Relaxed structures from a DFT study of an O vacancy near the interface of amorphous Al2O3 on β-Ga2O3(-201)

They can include metastable forms and reference structures, such as a clean host or a free molecule. Learned potentials proposed many of the starting structures, and made any amorphous part.

A periodic cell (Al48Ga60O161, charge +1, net moment 1 μB), relaxed in r2SCAN:
269
Lattice="10.5862 0 0 0.3246 10.5813 0 0 0 25.3893" pbc="T T T"
Al 0.46 9.863 0.05
Ga 3.669 6.615 0.195
Ga 6.018 8.5 0.258
Ga 7.752 0.199 0.389
Ga 10.009 2.029 0.52
Ga 1.717 4.204 0.47
O 5.468 6.803 0.739
O 3.425 4.785 0.775
O 6.423 4.002 1.014
O 0.391 5.467 0.991
O 7.637 9.059 0.999
O 1.073 2.61 1.096
O 4.803 9.813 1.059
O 9.603 0.356 1.217
O 3.979 1.864 1.17
O 8.404 6.169 1.19
O 8.874 3.337 1.329
O 2.62 7.644 1.275
O 10.513 8.437 1.299
O 1.891 10.382 1.318
O 6.719 1.254 1.51
Ga 6.497 5.806 2.044
Ga 4.32 3.712 2.122
Ga 8.697 8.016 2.215
Ga 3.213 9.195 2.223
Ga 2.11 1.529 2.283
Ga 1.065 7.153 2.279
Ga 5.157 0.764 2.507
Ga 7.278 2.82 2.462
Ga 9.419 4.933 2.492
Ga 10.864 10.05 2.676
O 4.964 5.247 3.091
O 7.121 7.324 3.137
O 2.778 3.148 3.155
O 3.376 0.34 3.278
O 5.497 2.548 3.328
O 7.697 4.581 3.322
O 9.933 6.681 3.261
O 2.114 5.954 3.387
O 4.323 8.112 3.399
O 1.526 8.786 3.422
O 0.649 1.031 3.489
O 10.561 3.863 3.515
O 9.276 9.401 3.471
O 8.378 1.74 3.602
O 6.47 10.17 3.579
Ga 3.812 6.429 3.98
Ga 1.679 4.308 4.095
Ga 6.004 8.458 4.08
Ga 7.815 0.077 4.169
Ga 10.044 2.228 4.195
Ga 3.217 0.507 5.176
Ga 5.388 2.65 5.216
Ga 7.574 4.747 5.2
Ga 9.767 6.863 5.154
Ga 1.404 8.932 5.289
O 4.923 0.946 5.703
O 7.097 3.058 5.736
O 9.29 5.168 5.697
O 0.878 7.243 5.725
O 3.104 9.405 5.73
O 4.219 3.841 5.93
O 1.496 4.464 5.941
O 6.418 5.949 5.923
O 3.678 6.581 5.869
O 8.613 8.039 5.949
O 5.867 8.68 5.936
O 7.705 0.246 6.006
O 2.069 1.704 5.953
O 9.89 2.374 6.02
O 10.805 10.153 5.978
Ga 0.516 1.119 7.008
Ga 8.116 2.011 7.027
Ga 2.686 3.238 6.99
Ga 10.296 4.128 7.005
Ga 4.865 5.369 6.954
Ga 1.912 6.213 6.971
Ga 7.066 7.467 6.98
Ga 4.115 8.337 6.964
Ga 9.242 9.575 7
Ga 6.272 10.47 6.989
O 9.33 0.76 8.013
O 6.556 1.433 8.012
O 0.933 2.885 8.004
O 8.739 3.557 8.02
O 3.114 5.007 7.993
O 0.355 5.648 8.006
O 5.289 7.099 7.986
O 2.535 7.771 7.952
O 7.473 9.215 8
O 4.727 9.883 7.986
O 1.56 0.045 8.215
O 3.737 2.174 8.202
O 5.905 4.303 8.203
O 8.099 6.401 8.213
O 10.285 8.505 8.216
Ga 3.252 0.495 8.774
Ga 5.412 2.634 8.799
Ga 7.583 4.745 8.815
Ga 9.787 6.835 8.805
Ga 1.392 8.947 8.784
Ga 9.195 0.907 9.868
Ga 0.789 3.042 9.863
Ga 2.979 5.148 9.862
Ga 5.173 7.246 9.853
Ga 7.348 9.359 9.861
O 0.307 1.355 10.416
O 2.491 3.465 10.412
O 4.671 5.58 10.441
O 6.862 7.68 10.431
O 9.038 9.805 10.424
O 3.119 0.641 10.63
O 8.035 2.113 10.63
O 10.21 4.241 10.627
O 4.001 8.441 10.608
O 1.252 9.093 10.638
O 6.184 10.572 10.608
O 5.292 2.772 10.658
O 7.466 4.893 10.678
O 1.82 6.341 10.652
O 9.66 6.988 10.666
Ga 1.35 0.28 11.63
Ga 6.477 1.529 11.64
Ga 4.637 9.984 11.617
Ga 3.529 2.41 11.665
Ga 8.662 3.659 11.654
Ga 5.694 4.528 11.71
Ga 0.254 5.767 11.68
Ga 7.886 6.628 11.716
Ga 2.451 7.873 11.652
Ga 10.081 8.736 11.667
O 10.703 10.286 12.641
O 4.73 1.174 12.713
O 1.985 1.806 12.652
O 6.924 3.297 12.735
O 4.126 3.953 12.677
O 6.319 6.065 12.719
O 8.525 8.172 12.675
O 2.873 9.614 12.661
O 7.509 0.457 12.842
O 9.703 2.592 12.84
O 9.109 5.411 12.779
O 0.679 7.536 12.774
O 5.668 8.92 12.835
O 1.29 4.686 12.85
O 3.452 6.851 12.941
Ga 9.211 0.909 13.34
Ga 0.816 3.007 13.382
Ga 2.96 5.156 13.444
Ga 7.357 9.357 13.397
Ga 5.149 7.276 13.454
Al 2.778 9.748 14.422
Al 4.655 1.224 14.509
Al 6.867 3.389 14.522
Al 9.122 5.496 14.598
Al 0.545 7.654 14.578
O 4.433 10.17 14.949
O 6.281 1.774 15.011
O 8.514 3.877 15.102
O 10.757 5.989 15.111
O 2.15 8.249 15.139
O 1.278 0.251 15.15
O 9.062 1.01 15.184
O 0.724 2.927 15.215
O 5.648 4.533 15.207
O 7.247 9.506 15.244
O 2.865 5.066 15.256
O 7.996 6.684 15.317
O 5.315 7.385 15.307
O 3.513 2.321 15.355
O 9.971 8.77 15.377
Al 6.41 6.076 15.898
Al 1.843 1.73 15.992
Al 7.296 0.672 16.088
Al 4.041 3.913 16.082
Al 5.545 9.066 16.146
Al 9.631 2.737 16.206
Al 10.475 10.367 16.156
Al 1.338 5.182 16.424
Al 8.44 8.317 16.396
Al 2.326 8.324 16.933
O 5.636 0.141 17.073
O 0.087 1.384 17.119
O 7.962 2.231 17.138
O 10.456 4.192 17.165
O 8.72 10.211 17.214
O 1.491 6.808 17.332
O 6.733 8.114 17.326
O 3.93 9.058 17.258
O 2.615 4.201 17.422
O 6.891 5.279 17.396
O 2.585 1.048 17.536
O 1.006 9.45 17.455
O 5.062 3.549 17.674
O 9.283 7.235 17.694
Al 4.071 0.155 17.892
Al 6.948 3.456 18.094
Al 1.059 0.433 18.259
Al 8.165 6.003 18.349
Al 0.3 7.506 18.64
Al 7.791 0.649 18.749
Al 3.782 4.205 18.698
Al 10.198 4.164 18.889
O 8.445 4.32 18.987
Al 6.617 8.373 19.078
O 6.59 1.982 19.193
O 10.711 5.803 19.512
O 4.123 5.671 19.619
O 2.065 7.991 19.598
O 4.32 0.517 19.656
O 7.434 6.886 19.706
O 4.918 8.443 19.718
O 7.52 9.739 19.683
O 1.135 0.228 19.939
O 9.112 0.779 19.876
O 0.432 2.939 19.864
O 10.254 8.648 19.913
O 3.47 3.032 19.997
Al 3.576 7.289 20.061
Al 5.126 2.123 20.184
Al 1.914 3.118 20.802
O 5.817 3.908 20.808
Al 1.188 9.164 20.824
Al 9.017 9.717 20.833
Al 4.376 9.796 20.795
Al 10.512 1.337 20.869
Al 0.337 5.885 21.241
Al 5.005 5.463 21.268
Al 7.964 6.616 21.363
O 1.654 4.707 21.661
O 2.874 9.475 21.746
O 9.216 5.332 21.764
O 4.085 6.971 21.755
O 1.588 1.861 21.94
O 8.587 8.152 21.914
O 10.566 10.323 21.91
O 5.321 1.67 21.975
O 0.892 7.377 21.964
O 6.401 6.331 22.103
O 5.488 9.486 22.131
O 9.525 2.314 22.249
O 7.791 0.118 22.325
Al 5.674 3.33 22.474
Al 6.131 0.261 22.74
Al 8.811 3.838 22.727
O 4.312 4.45 22.749
Al 5.463 7.764 22.821
Al 9.273 0.728 23.23
Al 2.641 4.769 23.155
O 7.106 3.592 23.399
Al 3.082 9.398 23.522
Al 1.741 1.719 23.66
Al 0.984 7.39 23.691
Al 8.604 8.402 23.654
O 6.876 8.147 23.992
O 3.054 0.516 24.096
O 2.011 3.425 24.13
O 2.191 6.147 24.176
O 9.86 7.144 24.195
O 4.248 8.17 24.172
O 1.517 8.955 24.243
O 0.278 1.008 24.377
O 9.168 4.394 24.402
O 9.387 9.806 24.4
O 5.893 0.416 24.477
O 8.399 1.762 24.75
Al 7.7 3.457 25.17
Al 4.36 0.653 25.314
Al 9.575 5.836 25.309

A periodic cell (Al48Ga60O161, charge +1, net moment 1 μB), relaxed in r2SCAN:
269
Lattice="10.5862 0 0 0.3246 10.5813 0 0 0 25.3893" pbc="T T T"
Al 0.566 9.925 0.049
Ga 3.705 6.641 0.177
Ga 9.956 2.287 0.348
Ga 6.088 8.492 0.346
Ga 1.744 4.247 0.404
Ga 8.072 0.071 0.579
O 3.45 4.829 0.748
O 5.52 6.804 0.771
O 4.936 9.9 0.927
O 1.073 2.665 1.041
O 6.198 3.734 0.989
O 0.424 5.505 1.041
O 7.727 9.009 1.06
O 9.766 0.469 1.221
O 3.938 1.869 1.164
O 8.397 6.108 1.197
O 6.783 1.27 1.295
O 2.667 7.667 1.276
O 10.571 8.488 1.332
O 1.988 10.406 1.281
O 8.925 3.363 1.466
Ga 4.42 3.733 2.03
Ga 6.556 5.874 2.118
Ga 2.124 1.59 2.232
Ga 1.102 7.127 2.237
Ga 8.79 7.973 2.268
Ga 3.204 9.211 2.268
Ga 5.18 0.773 2.433
Ga 7.342 2.855 2.433
Ga 9.459 4.903 2.512
Ga 0.333 10.072 2.682
O 2.85 3.174 3.118
O 5.011 5.255 3.083
O 3.42 0.332 3.244
O 7.179 7.359 3.188
O 5.571 2.489 3.296
O 7.678 4.615 3.321
O 9.958 6.683 3.27
O 2.154 5.977 3.391
O 4.383 8.127 3.365
O 1.573 8.804 3.424
O 0.717 1.05 3.487
O 9.322 9.435 3.467
O 6.53 10.197 3.491
O 8.396 1.728 3.579
O 10.615 3.886 3.571
Ga 3.856 6.443 3.966
Ga 1.753 4.311 4.082
Ga 6.038 8.511 4.082
Ga 7.847 0.085 4.189
Ga 10.074 2.232 4.162
Ga 3.238 0.513 5.143
Ga 5.412 2.637 5.177
Ga 7.58 4.752 5.206
Ga 9.787 6.863 5.168
Ga 1.427 8.936 5.293
O 4.946 0.937 5.684
O 7.115 3.057 5.723
O 9.298 5.17 5.695
O 0.899 7.248 5.722
O 3.132 9.411 5.715
O 2.096 1.704 5.942
O 4.253 3.834 5.912
O 1.536 4.469 5.934
O 6.434 5.962 5.926
O 3.708 6.592 5.856
O 8.632 8.049 5.948
O 5.892 8.704 5.929
O 7.716 0.247 6.011
O 9.905 2.369 5.998
O 10.821 10.155 5.973
Ga 4.883 5.37 6.944
Ga 0.535 1.124 6.993
Ga 8.133 2.017 7.02
Ga 2.713 3.238 6.974
Ga 10.318 4.123 6.986
Ga 1.933 6.211 6.961
Ga 7.083 7.477 6.982
Ga 4.131 8.344 6.959
Ga 9.26 9.58 7.008
Ga 6.28 10.48 6.994
O 2.549 7.775 7.942
O 9.342 0.763 8.007
O 6.571 1.44 8.009
O 0.946 2.885 7.99
O 8.757 3.56 8.01
O 3.137 5.01 7.984
O 0.372 5.647 7.993
O 5.304 7.11 7.98
O 7.484 9.219 8.001
O 4.738 9.888 7.986
O 1.571 0.047 8.206
O 3.752 2.178 8.196
O 5.921 4.307 8.198
O 8.115 6.404 8.21
O 10.301 8.504 8.214
Ga 3.259 0.501 8.771
Ga 5.425 2.641 8.796
Ga 7.601 4.747 8.81
Ga 9.805 6.832 8.801
Ga 1.407 8.949 8.781
Ga 0.787 3.046 9.85
Ga 5.172 7.251 9.847
Ga 9.195 0.911 9.863
Ga 2.981 5.151 9.854
Ga 7.347 9.362 9.862
O 0.306 1.359 10.408
O 2.488 3.468 10.402
O 4.671 5.585 10.436
O 6.861 7.683 10.43
O 9.038 9.808 10.419
O 3.116 0.644 10.626
O 8.031 2.113 10.626
O 10.206 4.242 10.619
O 1.819 6.343 10.646
O 4 8.443 10.607
O 1.252 9.095 10.633
O 6.179 10.574 10.606
O 5.288 2.774 10.655
O 7.464 4.894 10.674
O 9.661 6.991 10.661
Ga 1.345 0.283 11.626
Ga 6.471 1.53 11.64
Ga 4.632 9.987 11.619
Ga 3.522 2.412 11.659
Ga 8.657 3.659 11.65
Ga 5.689 4.529 11.707
Ga 0.249 5.769 11.674
Ga 7.881 6.63 11.712
Ga 2.447 7.875 11.65
Ga 10.076 8.738 11.662
O 1.976 1.81 12.648
O 10.696 10.288 12.636
O 4.716 1.172 12.712
O 6.913 3.295 12.731
O 4.117 3.957 12.671
O 6.313 6.065 12.718
O 8.519 8.174 12.674
O 2.864 9.614 12.661
O 7.499 0.452 12.84
O 9.693 2.589 12.834
O 1.281 4.688 12.845
O 9.101 5.415 12.77
O 0.669 7.539 12.773
O 5.662 8.922 12.839
O 3.444 6.854 12.941
Ga 9.2 0.906 13.338
Ga 0.805 3.01 13.378
Ga 2.95 5.157 13.441
Ga 7.352 9.354 13.408
Ga 5.142 7.277 13.453
Al 2.754 9.741 14.424
Al 4.631 1.218 14.508
Al 6.85 3.381 14.521
Al 9.101 5.502 14.589
Al 0.518 7.656 14.577
O 6.256 1.766 15.003
O 4.407 10.164 14.954
O 1.252 0.252 15.141
O 8.499 3.885 15.08
O 10.734 5.992 15.107
O 2.12 8.247 15.146
O 9.039 0.996 15.18
O 0.702 2.932 15.211
O 5.628 4.523 15.212
O 2.844 5.064 15.252
O 7.974 6.684 15.32
O 5.3 7.381 15.309
O 7.228 9.499 15.256
O 3.49 2.317 15.357
O 9.942 8.767 15.39
Al 6.389 6.066 15.894
Al 1.814 1.729 15.985
Al 7.273 0.684 16.096
Al 4.014 3.91 16.086
Al 9.602 2.748 16.201
Al 5.525 9.059 16.152
Al 10.456 10.37 16.152
Al 1.31 5.183 16.421
Al 8.411 8.309 16.41
Al 2.28 8.32 16.942
O 5.598 0.136 17.071
O 0.054 1.391 17.113
O 7.936 2.271 17.086
O 10.435 4.197 17.166
O 8.676 10.224 17.239
O 1.444 6.803 17.345
O 3.894 9.04 17.265
O 2.595 4.22 17.421
O 6.855 5.289 17.403
O 6.703 8.115 17.352
O 0.978 9.465 17.447
O 2.549 1.048 17.53
O 5.033 3.554 17.692
O 9.242 7.223 17.717
Al 4.026 0.139 17.874
Al 6.934 3.461 18.081
Al 1.023 0.441 18.258
Al 8.121 5.998 18.376
Al 3.759 4.26 18.697
Al 0.259 7.465 18.677
Al 7.747 0.599 18.781
Al 10.16 4.152 18.889
O 8.412 4.311 18.977
O 6.573 1.967 19.147
Al 6.577 8.35 19.107
O 4.263 0.525 19.629
O 4.089 5.723 19.617
O 10.649 5.78 19.559
O 2.004 7.98 19.604
O 7.469 9.712 19.732
O 7.39 6.861 19.753
O 4.888 8.476 19.76
O 1.072 0.211 19.934
O 9.052 0.745 19.915
O 0.39 2.918 19.852
O 10.2 8.62 19.927
O 3.446 3.065 19.975
Al 5.078 2.143 20.072
Al 3.53 7.328 20.084
O 5.854 4.011 20.738
Al 1.882 3.105 20.774
Al 1.133 9.151 20.821
Al 4.334 9.839 20.814
Al 10.461 1.32 20.88
Al 8.977 9.672 20.865
Al 5.002 5.521 21.257
Al 0.271 5.818 21.3
Al 7.944 6.567 21.415
O 1.633 4.673 21.657
O 2.821 9.449 21.721
O 5.326 1.739 21.808
O 4.078 7.014 21.761
O 1.555 1.836 21.899
O 9.156 5.26 21.858
O 10.52 10.272 21.92
O 0.828 7.318 22.004
O 8.563 8.116 21.962
O 6.378 6.37 22.18
O 5.386 9.596 22.238
O 9.481 2.233 22.255
O 7.728 0.074 22.415
Al 5.711 3.375 22.376
Al 6.071 0.41 22.705
O 4.33 4.473 22.693
Al 8.845 3.733 22.906
Al 5.444 7.808 22.855
Al 2.655 4.747 23.128
Al 9.258 0.666 23.248
O 7.08 3.48 23.468
Al 3.04 9.329 23.493
Al 1.723 1.711 23.613
Al 0.91 7.325 23.735
Al 8.601 8.368 23.706
O 2.982 0.455 24.046
O 6.84 8.292 24.03
O 2.14 3.367 24.106
O 2.138 6.081 24.189
O 4.195 8.102 24.178
O 1.495 8.899 24.244
O 0.268 1.02 24.347
O 5.677 1.2 24.313
O 9.783 7.045 24.255
O 9.69 4.146 24.405
O 9.45 9.744 24.449
O 8.363 1.62 24.738
Al 6.79 2.505 25.1
Al 4.236 0.732 25.251
Al 9.564 5.644 25.319

A periodic cell (Al48Ga60O161), relaxed in r2SCAN:
269
Lattice="10.5862 0 0 0.3246 10.5813 0 0 0 25.3893" pbc="T T T"
Al 0.466 9.85 0.053
Ga 3.679 6.596 0.198
Ga 6.025 8.49 0.261
Ga 7.763 0.189 0.394
Ga 10.017 2.021 0.517
Ga 1.72 4.191 0.47
O 5.479 6.79 0.73
O 3.432 4.768 0.763
O 6.433 3.988 1.002
O 0.396 5.457 0.986
O 7.65 9.046 0.989
O 4.811 9.802 1.049
O 1.084 2.592 1.088
O 9.607 0.347 1.211
O 3.983 1.849 1.165
O 8.409 6.16 1.183
O 8.881 3.324 1.32
O 2.625 7.634 1.265
O 10.518 8.429 1.291
O 1.891 10.369 1.31
O 6.725 1.241 1.504
Ga 6.504 5.794 2.04
Ga 4.323 3.699 2.121
Ga 8.702 8.003 2.217
Ga 3.218 9.182 2.22
Ga 2.117 1.516 2.284
Ga 1.072 7.141 2.275
Ga 5.162 0.751 2.505
Ga 7.282 2.81 2.458
Ga 9.426 4.924 2.492
Ga 10.869 10.039 2.676
O 4.971 5.235 3.086
O 7.126 7.314 3.134
O 2.783 3.134 3.156
O 3.38 0.325 3.276
O 5.505 2.533 3.326
O 7.703 4.569 3.319
O 9.937 6.674 3.26
O 2.119 5.945 3.388
O 4.325 8.102 3.4
O 1.531 8.774 3.419
O 0.654 1.019 3.489
O 10.567 3.853 3.516
O 9.28 9.392 3.47
O 8.381 1.731 3.603
O 6.474 10.158 3.58
Ga 3.819 6.415 3.986
Ga 1.687 4.298 4.099
Ga 6.007 8.444 4.084
Ga 7.819 0.068 4.172
Ga 10.049 2.218 4.198
Ga 3.219 0.499 5.173
Ga 5.39 2.64 5.213
Ga 7.576 4.74 5.196
Ga 9.768 6.856 5.153
Ga 1.405 8.923 5.285
O 4.923 0.938 5.714
O 7.098 3.052 5.746
O 9.29 5.161 5.706
O 0.877 7.238 5.737
O 3.103 9.399 5.742
O 4.223 3.831 5.939
O 6.422 5.94 5.931
O 3.679 6.576 5.882
O 5.868 8.674 5.944
O 7.707 0.239 6.012
O 2.071 1.694 5.962
O 9.891 2.366 6.026
O 1.496 4.457 5.951
O 8.616 8.032 5.958
O 10.808 10.144 5.985
Ga 0.519 1.11 7.01
Ga 8.118 2.003 7.03
Ga 2.688 3.229 6.992
Ga 10.3 4.121 7.008
Ga 4.867 5.36 6.957
Ga 1.915 6.206 6.976
Ga 7.069 7.459 6.982
Ga 4.116 8.328 6.969
Ga 9.245 9.566 7.002
Ga 6.272 10.461 6.992
O 9.332 0.752 8.02
O 6.561 1.422 8.026
O 0.934 2.876 8.012
O 8.745 3.546 8.035
O 3.117 4.997 8.002
O 0.36 5.638 8.022
O 5.293 7.091 7.996
O 2.54 7.76 7.971
O 7.475 9.208 8.008
O 4.73 9.871 8.002
O 1.556 0.042 8.232
O 3.735 2.171 8.218
O 5.904 4.299 8.219
O 8.097 6.398 8.229
O 10.282 8.502 8.233
Ga 3.253 0.487 8.778
Ga 5.414 2.626 8.802
Ga 7.586 4.737 8.818
Ga 9.789 6.828 8.809
Ga 1.393 8.939 8.789
Ga 9.195 0.903 9.869
Ga 0.788 3.037 9.864
Ga 2.979 5.143 9.865
Ga 5.173 7.241 9.855
Ga 7.348 9.354 9.862
O 0.302 1.355 10.435
O 2.486 3.464 10.432
O 9.034 9.805 10.444
O 4.667 5.58 10.461
O 6.859 7.68 10.451
O 3.119 0.636 10.64
O 8.038 2.106 10.646
O 10.212 4.234 10.642
O 4.004 8.433 10.624
O 1.251 9.088 10.649
O 6.186 10.564 10.623
O 5.291 2.768 10.668
O 7.466 4.888 10.689
O 1.823 6.333 10.668
O 9.66 6.984 10.678
Ga 1.351 0.274 11.634
Ga 6.477 1.523 11.644
Ga 4.637 9.978 11.622
Ga 3.53 2.404 11.67
Ga 8.662 3.653 11.659
Ga 5.695 4.522 11.715
Ga 0.255 5.761 11.685
Ga 7.888 6.623 11.721
Ga 2.452 7.868 11.658
Ga 10.082 8.731 11.672
O 4.73 1.17 12.723
O 1.988 1.797 12.668
O 6.924 3.293 12.745
O 4.129 3.945 12.692
O 6.323 6.057 12.735
O 8.528 8.165 12.69
O 2.873 9.609 12.671
O 10.706 10.279 12.657
O 9.109 5.407 12.79
O 0.679 7.531 12.785
O 7.505 0.456 12.859
O 9.699 2.591 12.856
O 1.286 4.684 12.867
O 5.665 8.919 12.852
O 3.449 6.85 12.957
Ga 9.211 0.904 13.341
Ga 0.817 3.001 13.384
Ga 2.961 5.15 13.447
Ga 7.358 9.351 13.399
Ga 5.149 7.27 13.458
Al 2.777 9.744 14.428
Al 4.655 1.221 14.513
Al 6.866 3.385 14.527
Al 9.121 5.492 14.602
Al 0.545 7.65 14.583
O 6.278 1.773 15.023
O 4.43 10.169 14.96
O 8.512 3.875 15.112
O 10.754 5.987 15.121
O 2.148 8.247 15.148
O 1.277 0.247 15.159
O 9.062 1.006 15.189
O 0.724 2.924 15.221
O 5.647 4.529 15.217
O 7.247 9.502 15.25
O 2.865 5.062 15.262
O 7.997 6.68 15.327
O 5.315 7.381 15.315
O 3.513 2.317 15.363
O 9.971 8.766 15.385
Al 6.409 6.072 15.904
Al 1.843 1.727 15.996
Al 7.297 0.667 16.091
Al 4.04 3.91 16.085
Al 5.546 9.062 16.149
Al 9.63 2.732 16.209
Al 10.476 10.364 16.158
Al 1.338 5.176 16.426
Al 8.439 8.313 16.4
Al 2.325 8.319 16.939
O 5.636 0.135 17.078
O 0.086 1.381 17.124
O 7.964 2.228 17.14
O 10.456 4.188 17.169
O 8.72 10.208 17.218
O 1.491 6.802 17.335
O 6.734 8.11 17.331
O 3.929 9.053 17.261
O 2.614 4.194 17.426
O 6.889 5.275 17.404
O 2.584 1.043 17.539
O 1.006 9.447 17.457
O 5.063 3.541 17.678
O 9.284 7.229 17.697
Al 4.07 0.149 17.893
Al 6.949 3.451 18.099
Al 1.057 0.429 18.263
Al 8.166 5.998 18.353
Al 0.301 7.499 18.645
Al 3.782 4.197 18.701
Al 7.795 0.642 18.752
Al 10.2 4.158 18.892
O 8.447 4.314 18.988
Al 6.62 8.369 19.083
O 6.593 1.973 19.192
O 10.713 5.797 19.513
O 4.125 5.666 19.613
O 2.066 7.985 19.593
O 4.32 0.511 19.654
O 7.437 6.882 19.709
O 4.918 8.439 19.71
O 7.524 9.734 19.684
O 1.139 0.218 19.94
O 9.12 0.774 19.871
O 0.438 2.931 19.86
O 10.255 8.643 19.911
O 3.47 3.023 19.995
Al 3.579 7.284 20.058
Al 5.127 2.117 20.181
Al 1.916 3.11 20.804
O 5.817 3.901 20.8
Al 1.189 9.154 20.828
Al 9.02 9.713 20.839
Al 4.38 9.79 20.795
Al 10.517 1.328 20.873
Al 0.34 5.879 21.244
Al 5.006 5.457 21.267
Al 7.967 6.611 21.368
O 1.657 4.7 21.655
O 4.09 6.967 21.746
O 2.879 9.467 21.741
O 9.219 5.325 21.758
O 1.589 1.849 21.936
O 8.591 8.148 21.916
O 10.57 10.314 21.905
O 5.323 1.662 21.965
O 0.893 7.377 21.956
O 6.402 6.323 22.1
O 5.505 9.477 22.115
O 9.53 2.306 22.24
O 7.797 0.119 22.312
Al 5.676 3.321 22.47
Al 6.137 0.255 22.734
Al 8.815 3.828 22.724
O 4.312 4.443 22.735
Al 5.466 7.761 22.822
Al 9.276 0.722 23.235
Al 2.643 4.759 23.156
O 7.112 3.58 23.385
Al 3.082 9.39 23.522
Al 1.746 1.708 23.66
Al 0.985 7.38 23.688
Al 8.608 8.389 23.661
O 6.879 8.141 23.986
O 3.057 0.507 24.088
O 2.02 3.411 24.121
O 2.188 6.139 24.16
O 9.861 7.13 24.187
O 4.253 8.171 24.156
O 1.516 8.947 24.233
O 0.281 0.997 24.367
O 9.169 4.386 24.393
O 9.393 9.795 24.391
O 5.894 0.417 24.463
O 8.405 1.75 24.737
Al 7.705 3.445 25.166
Al 4.366 0.643 25.308
Al 9.58 5.823 25.307
